Relaxed structures from a DFT study of an O vacancy near the interface of amorphous Al2O3 on amorphous In3GaZn2O8

They can include metastable forms and reference structures, such as a clean host or a free molecule. Learned potentials proposed many of the starting structures, and made any amorphous part.

A periodic cell (Al52Ga10In30O157Zn20, charge +1, net moment 1 μB), relaxed in HSE06:
269
Lattice="11 0 0 0 11 0 0 0 26.1985" pbc="T T T"
O 7.528 9.482 0.249
O 0.299 10.046 0.205
In 8.212 3.527 0.434
O 5.494 7.178 0.574
In 2.558 3.749 0.701
Zn 6.934 0.243 0.817
Zn 3.586 0.337 0.771
O 9.225 5.168 1.029
Ga 5.72 5.308 1.07
In 3.438 7.466 1.098
O 1.294 7.706 1.126
In 9.37 9.081 1.081
O 5.987 3.183 1.154
O 3.854 5.221 1.431
In 0.085 6.003 1.422
Zn 0.036 2.395 1.623
O 9.165 2.24 1.711
O 3.255 9.667 1.742
O 3.283 2.022 1.925
Zn 1.318 9.705 1.954
O 1.024 3.963 2.271
O 5.85 0.127 2.427
O 9.465 7.481 2.398
O 0.852 0.779 2.575
O 8.85 10.487 2.583
Zn 8.464 5.724 2.741
In 5.343 2.118 2.792
O 6.523 5.685 2.753
O 3.897 7.264 3.147
Zn 4.121 5.179 3.439
Ga 10.316 0.067 3.518
Ga 2.336 1.516 3.486
Zn 8.87 2.694 3.552
O 0.567 6.486 3.604
O 0.247 9.425 3.64
In 4.249 9.43 3.582
O 7.153 1.95 3.958
O 9.436 4.481 4.025
Ga 10.204 7.722 4.114
O 4.732 3.509 4.188
O 6.128 8.926 4.19
In 7.251 10.691 4.163
O 3.526 0.335 4.291
In 0.643 4.423 4.319
Zn 2.306 7.091 4.304
O 10.03 1.465 4.622
In 6.434 6.905 4.597
O 2.658 5.257 4.84
O 1.764 2.566 4.886
O 8.542 7.132 4.994
O 2.936 8.687 5.236
Zn 1.178 9.476 5.397
In 6.309 2.879 5.626
O 8.821 10.161 5.597
O 6.859 4.991 5.682
O 10.836 8.083 5.894
Zn 4.331 0.492 6.05
O 6.352 0.483 6.004
In 8.959 4.969 6.063
In 3.114 3.87 6.222
O 0.102 4.847 6.291
O 5.163 6.931 6.269
In 9.146 1.034 6.496
Zn 1.157 1.582 6.533
O 4.514 2.378 6.609
O 8.11 2.938 6.76
In 8.883 8.398 6.839
O 1.159 10.647 6.879
Zn 0.37 6.564 7.072
In 3.883 8.241 7.124
Zn 5.856 5.461 7.313
O 10.591 2.021 7.501
O 9.34 6.408 7.643
O 4.322 10.272 7.608
O 2.12 2.817 7.756
O 1.779 7.75 7.872
O 7.178 8.737 7.972
In 6.444 10.748 8.012
O 4.166 4.697 8.074
Ga 0.926 9.456 8.229
O 8.361 0.55 8.42
In 4.004 2.517 8.694
O 10.178 9.129 8.795
O 5.957 1.703 8.934
In 7.779 2.771 8.858
O 6.816 4.813 8.923
In 0.356 2.997 9.107
O 4.375 8.002 9.216
Zn 8.627 5.589 9.253
O 9.43 3.838 9.734
Zn 2.247 7.504 9.825
O 1.827 9.632 9.838
In 3.959 10.08 9.845
In 6.544 8.119 9.854
O 3.28 1.04 9.969
In 4.785 5.212 10.035
In 9.259 0.096 10.214
O 6.069 10.143 10.206
Ga 10.128 8.056 10.346
O 10.876 1.308 10.36
O 1.76 3.766 10.406
O 8.483 7.191 10.418
Zn 1.53 0.431 10.653
O 4.582 3.261 10.705
O 0.5 6.917 10.655
Zn 5.943 1.679 10.927
O 7.963 1.698 10.913
O 3.181 6.314 11.054
O 5.984 6.495 11.138
O 9.825 9.513 11.534
Ga 2.949 2.811 11.555
In 9.218 2.99 11.895
In 1.382 5.335 11.858
O 3.727 9.509 12.002
Zn 7.838 6.431 12.17
O 2.106 1.331 12.3
In 4.467 7.462 12.292
O 10.806 4.041 12.501
O 5.349 1.19 12.675
O 7.971 4.577 12.692
O 6.223 8.514 12.746
Zn 5.546 10.306 12.701
O 2.872 4.132 12.831
O 10.04 1.432 13.327
Ga 9.935 8.961 13.311
O 8.703 7.581 13.538
Ga 0.863 1.443 13.604
In 2.482 9.453 13.654
O 0.635 8.39 13.758
O 3.408 7.536 14.017
O 0.92 5.676 14.054
Ga 5.907 1.958 14.21
O 5.616 3.817 14.24
Al 0.009 4.215 14.222
Al 7.381 4.18 14.283
Zn 3.792 4.418 14.391
O 7.702 2.421 14.484
In 7.154 8.566 14.591
O 1.365 10.953 14.565
O 1.005 2.873 14.749
O 6.378 10.503 14.672
O 9.426 9.939 14.828
Al 0.772 7.104 14.974
In 9.172 1.094 15.218
O 9.614 4.423 15.307
O 7.32 5.616 15.413
O 3.088 9.384 15.738
Al 3.647 7.636 15.849
O 5.267 1.565 15.949
O 4.064 5.78 15.896
O 10.223 7.268 15.88
O 5.658 7.67 15.949
Al 9.006 5.974 15.992
Al 6.177 0.075 16.303
O 3.056 3.537 16.272
O 1.94 6.897 16.251
Al 9.782 8.975 16.307
Al 1.845 10.53 16.26
Al 5.769 5.86 16.398
Al 1.284 2.631 16.508
O 8.092 8.48 16.628
O 10.449 2.046 16.694
Al 2.419 5.205 16.699
O 7.856 0.422 16.793
O 2.131 1.142 16.866
Al 4.577 2.879 16.948
O 0.306 9.732 16.937
O 0.733 4.32 17.048
Al 9.84 3.645 17.231
O 5.758 4.196 17.207
O 5.509 9.861 17.393
Al 6.539 8.303 17.466
O 8.95 5.229 17.619
O 8.084 2.938 17.779
O 3.883 7.759 17.877
O 6.642 6.401 17.994
Al 7.303 4.498 18.056
O 2.598 10.278 18.235
Al 7.933 1.287 18.324
Al 4.089 9.419 18.333
O 4.232 2.083 18.458
O 2.601 5.31 18.454
Al 2.595 1.155 18.692
Al 0.842 9.638 18.67
O 1.467 2.566 18.787
Al 2.721 6.975 18.948
Al 1.151 4.367 19.037
O 6.477 0.681 19.149
O 10.261 3.52 19.097
O 1.351 8.034 19.189
O 6.805 8.596 19.226
O 9.323 0.923 19.349
O 10.131 9.091 19.259
O 0.12 5.803 19.425
Al 10.897 1.866 19.479
O 0.746 0.205 19.559
Al 7.184 6.924 19.678
Al 9.563 5.045 19.823
Al 10.671 7.468 19.888
Al 5.088 1.619 19.967
O 8.875 6.721 19.981
O 4.523 9.404 20.133
Al 9.469 10.387 20.236
Al 6.355 10.07 20.258
O 3.357 0.933 20.384
O 3.454 6.771 20.552
O 5.964 6.313 20.83
O 1.806 4.322 20.892
O 5.917 2.943 20.981
O 7.948 10.239 21.034
O 0.41 1.926 21.241
Al 4.808 7.781 21.307
Al 0.902 0.214 21.45
O 5.562 0.439 21.361
O 2.049 9.868 21.544
Al 3.763 10.531 21.453
Al 5.889 4.665 21.559
O 9.769 4.655 21.553
Al 2.851 5.535 21.646
O 0.076 7.473 21.608
O 10.369 10.421 21.727
O 6.164 8.776 21.926
Al 1.308 3.12 22.082
Al 6.493 1.71 22.339
O 4.223 4.588 22.295
Al 1.641 8.203 22.387
Al 0.026 5.796 22.485
O 3.577 8.288 22.566
Al 7.513 9.619 22.63
O 8.138 2.343 22.707
O 1.796 6.347 22.779
O 7.108 4.877 22.879
O 2.668 2.419 23.041
Al 8.788 4.173 22.968
O 0.552 4.086 23.309
O 3.947 10.945 23.262
O 0.949 0.419 23.42
Al 10.396 10.034 23.428
O 6.948 0.107 23.521
O 8.92 8.938 23.461
Al 4.037 3.378 23.587
O 5.524 2.429 23.686
O 9.685 5.915 23.68
Al 2.583 0.83 23.866
O 0.685 8.826 23.851
O 4.979 6.475 23.998
Al 4.088 7.923 24.202
Al 8.57 1.61 24.282
Al 6.504 5.799 24.291
Al 5.363 10.82 24.336
Al 9.177 7.412 24.394
O 9.786 0.351 24.567
O 9.317 3.396 24.605
O 5.324 9.118 24.801
O 7.498 7.152 24.861
Al 0.06 3.817 24.968
O 3.958 3.374 25.347
O 2.759 8.033 25.329
Al 0.488 0.581 25.371
O 2.307 0.562 25.539
O 7.427 1.816 25.633
Al 5.651 2.582 25.609
O 6.541 4.648 25.618
Al 0.958 8.399 25.613
O 5.155 0.768 25.821
O 10.205 7.764 25.767
Al 6.483 8.247 25.828
O 0.422 2.3 25.852
O 0.997 4.916 25.972

A periodic cell (Al52Ga10In30O157Zn20), relaxed in HSE06:
269
Lattice="11 0 0 0 11 0 0 0 26.1985" pbc="T T T"
O 7.531 9.466 0.248
O 0.318 10.052 0.204
In 8.233 3.521 0.405
O 5.52 7.179 0.609
In 2.571 3.749 0.671
Zn 6.924 0.228 0.805
Zn 3.59 0.337 0.773
O 9.235 5.164 1.027
O 5.985 3.187 1.144
Ga 5.733 5.299 1.054
In 3.454 7.462 1.097
O 1.303 7.705 1.134
In 9.375 9.083 1.081
O 3.863 5.219 1.421
In 0.094 6.003 1.419
Zn 0.05 2.4 1.616
O 9.177 2.251 1.71
O 3.264 9.668 1.746
O 3.295 2.028 1.922
Zn 1.327 9.707 1.951
O 1.043 3.963 2.271
O 5.858 0.124 2.431
O 9.464 7.481 2.402
O 0.863 0.783 2.575
O 8.859 10.49 2.581
Zn 8.469 5.718 2.733
In 5.355 2.12 2.781
O 6.528 5.669 2.754
O 3.908 7.262 3.148
Zn 4.132 5.173 3.428
Ga 10.326 0.073 3.511
Ga 2.346 1.525 3.482
Zn 8.877 2.7 3.546
O 0.574 6.488 3.605
O 0.254 9.429 3.637
In 4.259 9.432 3.581
O 7.162 1.953 3.953
O 9.444 4.485 4.025
Ga 10.208 7.722 4.112
O 4.74 3.505 4.183
O 6.137 8.925 4.192
In 7.259 10.694 4.16
O 3.528 0.336 4.29
In 0.655 4.423 4.314
Zn 2.316 7.09 4.3
O 10.038 1.469 4.616
In 6.44 6.901 4.59
O 2.671 5.257 4.837
O 1.774 2.57 4.888
O 8.547 7.135 4.997
O 2.941 8.689 5.231
Zn 1.185 9.478 5.393
In 6.314 2.879 5.621
O 8.827 10.166 5.594
O 6.866 4.992 5.681
O 10.842 8.087 5.89
Zn 4.332 0.5 6.047
O 6.353 0.487 5.995
In 8.968 4.968 6.063
In 3.12 3.878 6.229
O 0.116 4.853 6.285
O 5.166 6.929 6.262
In 9.162 1.04 6.491
Zn 1.167 1.588 6.534
O 4.52 2.385 6.61
O 8.116 2.939 6.752
In 8.889 8.4 6.838
O 1.16 10.652 6.874
Zn 0.377 6.569 7.07
In 3.894 8.246 7.12
Zn 5.864 5.466 7.312
O 10.6 2.044 7.492
O 9.351 6.406 7.638
O 4.325 10.274 7.595
O 2.13 2.818 7.76
O 1.789 7.755 7.863
O 7.183 8.732 7.965
In 6.45 10.749 8.002
O 4.173 4.704 8.076
Ga 0.938 9.463 8.228
O 8.372 0.546 8.404
In 4.011 2.522 8.703
O 10.189 9.127 8.783
O 5.965 1.709 8.927
In 7.786 2.769 8.852
O 6.826 4.814 8.916
In 0.371 3 9.118
O 4.384 8.01 9.213
Zn 8.637 5.586 9.251
O 9.438 3.833 9.717
Zn 2.26 7.507 9.816
O 1.837 9.63 9.837
In 6.56 8.135 9.865
In 3.974 10.075 9.851
O 3.302 1.03 9.962
In 4.801 5.212 10.04
In 9.275 0.093 10.198
O 6.084 10.162 10.167
O 10.903 1.29 10.328
Ga 10.139 8.057 10.341
O 1.797 3.777 10.398
O 8.495 7.193 10.405
O 0.51 6.915 10.634
Zn 1.559 0.438 10.661
O 4.595 3.261 10.709
Zn 5.951 1.641 10.925
O 7.972 1.681 10.889
O 3.193 6.322 11.047
O 5.993 6.506 11.129
O 9.838 9.519 11.517
Ga 2.969 2.84 11.581
In 9.203 2.978 11.893
In 1.396 5.343 11.855
O 3.721 9.529 12.014
Zn 7.848 6.419 12.157
O 2.111 1.362 12.3
In 4.474 7.477 12.289
O 10.838 3.996 12.437
O 7.951 4.558 12.627
O 5.354 1.222 12.692
O 6.216 8.543 12.717
Zn 5.512 10.332 12.803
O 2.903 4.164 12.853
O 10.035 1.416 13.304
Ga 9.918 8.979 13.304
O 8.687 7.604 13.5
Ga 0.854 1.457 13.598
In 2.463 9.438 13.662
O 0.617 8.394 13.752
O 0.857 5.691 13.998
O 3.411 7.519 14.009
Ga 5.911 2.043 14.208
Al 10.955 4.224 14.162
O 5.686 3.886 14.261
Al 7.522 4.221 14.304
Zn 3.859 4.486 14.393
O 7.719 2.418 14.451
In 7.114 8.506 14.595
O 1.364 10.966 14.556
O 0.955 2.898 14.736
O 6.353 10.46 14.68
O 9.433 9.951 14.822
Al 0.736 7.095 14.96
O 9.449 4.482 15.059
In 9.15 1.087 15.208
O 7.287 5.718 15.358
O 3.055 9.374 15.728
O 5.266 1.587 15.934
O 4.071 5.774 15.933
O 10.191 7.261 15.869
Al 3.645 7.627 15.856
O 5.619 7.694 15.948
Al 8.969 5.96 15.972
O 1.924 6.869 16.211
Al 6.152 0.074 16.293
O 3.036 3.533 16.287
Al 9.759 8.975 16.299
Al 1.823 10.532 16.262
Al 5.796 5.857 16.429
Al 1.235 2.652 16.495
O 8.07 8.514 16.618
O 10.395 2.071 16.672
Al 2.397 5.194 16.708
O 7.831 0.415 16.789
O 2.06 1.151 16.875
O 0.285 9.729 16.935
Al 4.578 2.897 16.963
O 0.672 4.319 17.041
O 5.774 4.2 17.257
Al 9.759 3.578 17.377
O 5.484 9.871 17.398
O 8.896 5.165 17.547
Al 6.53 8.312 17.483
O 8.052 2.889 17.842
O 3.838 7.767 17.871
O 6.613 6.481 17.968
O 2.58 10.279 18.22
Al 7.916 1.237 18.345
Al 7.269 4.445 18.281
Al 4.072 9.42 18.34
O 4.216 2.054 18.45
O 2.541 5.316 18.462
Al 2.56 1.156 18.695
Al 0.822 9.634 18.671
O 1.438 2.577 18.813
Al 2.694 6.978 18.951
Al 1.086 4.38 19.056
O 6.465 0.641 19.173
O 10.228 3.504 19.164
O 1.317 8.022 19.175
O 6.809 8.6 19.247
O 10.13 9.101 19.271
O 9.326 0.898 19.361
O 0.03 5.782 19.434
Al 10.891 1.858 19.529
O 0.761 0.207 19.571
Al 7.182 6.876 19.669
Al 9.433 5.054 19.9
Al 10.642 7.457 19.904
Al 5.069 1.585 19.966
O 8.88 6.801 20.036
O 4.507 9.394 20.138
Al 6.356 10.043 20.285
Al 9.463 10.372 20.259
O 3.343 0.917 20.389
O 3.421 6.796 20.551
O 1.798 4.338 20.904
O 5.932 6.401 20.862
O 5.886 2.882 20.987
O 7.95 10.247 21.067
O 0.421 1.914 21.276
Al 4.8 7.801 21.292
O 5.545 0.41 21.383
Al 5.998 4.668 21.394
Al 0.921 0.202 21.462
Al 3.77 10.525 21.468
O 9.791 4.654 21.602
Al 2.884 5.531 21.643
O 0.11 7.455 21.617
O 2.06 9.853 21.558
O 10.384 10.414 21.74
O 6.137 8.818 21.957
Al 1.33 3.121 22.087
O 4.293 4.6 22.237
Al 6.48 1.707 22.32
Al 1.659 8.18 22.391
Al 0.055 5.778 22.503
O 3.587 8.274 22.582
Al 7.517 9.61 22.648
O 8.134 2.318 22.7
O 7.12 4.869 22.843
O 1.829 6.328 22.801
O 2.709 2.431 23.024
Al 8.778 4.133 22.964
O 0.584 4.069 23.327
O 3.947 10.938 23.283
O 0.974 0.422 23.438
Al 10.405 10.012 23.433
Al 4.088 3.406 23.541
O 8.928 8.922 23.468
O 6.978 0.104 23.555
O 5.542 2.409 23.694
O 9.739 5.906 23.728
Al 2.607 0.861 23.876
O 0.696 8.815 23.858
O 4.958 6.443 24.087
Al 4.092 7.909 24.212
Al 8.533 1.548 24.266
Al 6.505 5.776 24.256
Al 5.371 10.81 24.339
Al 9.19 7.397 24.404
O 9.792 0.332 24.565
O 9.31 3.376 24.599
O 7.5 7.134 24.841
O 5.332 9.107 24.81
Al 0.049 3.823 24.965
O 3.975 3.386 25.317
O 2.768 8.045 25.346
Al 0.498 0.587 25.357
O 2.317 0.601 25.552
O 7.431 1.798 25.645
Al 5.655 2.577 25.599
O 6.567 4.636 25.603
Al 0.966 8.402 25.619
O 5.16 0.76 25.826
O 10.208 7.772 25.783
Al 6.492 8.224 25.82
O 0.414 2.304 25.852
O 0.997 4.914 25.977
